Relaxed structures from a DFT study of gaseous Ru(CO)2(N2); name: dicarbonyl(dinitrogen)ruthenium

They can include metastable forms and fragments. An ion may have rearranged or come apart. Learned potentials proposed many of the starting structures.

The neutral form of Ru(CO)2(N2) (2 C, 2 N, 2 O and 1 Ru atoms, singlet), relaxed in ωB97X-D3(BJ):
7
pbc="F F F"
Ru 0.081 -0.685 0.055
C 1.319 -0.673 -1.339
O 2.075 -0.646 -2.196
C -0.04 1.09 -0.188
O -0.12 2.227 -0.34
N -1.293 -0.67 1.597
N -2.023 -0.644 2.412

The cation of Ru(CO)2(N2) (2 C, 2 N, 2 O and 1 Ru atoms, charge +1, doublet), relaxed in ωB97X-D3(BJ):
7
pbc="F F F"
Ru 0.035 -0.68 -0.009
C 1.432 -0.66 -1.337
O 2.246 -0.632 -2.112
C 0.037 1.181 -0.079
O 0.038 2.308 -0.12
N -1.499 -0.746 1.453
N -2.289 -0.771 2.204

The anion of Ru(CO)2(N2) (2 C, 2 N, 2 O and 1 Ru atoms, charge -1, doublet), relaxed in ωB97X-D3(BJ):
7
pbc="F F F"
Ru 0.082 -0.512 0.102
C 1.41 -0.642 -1.176
O 2.232 -0.634 -2.001
C -0.156 1.234 -0.286
O -0.296 2.362 -0.552
N -1.25 -0.86 1.556
N -2.021 -0.949 2.357
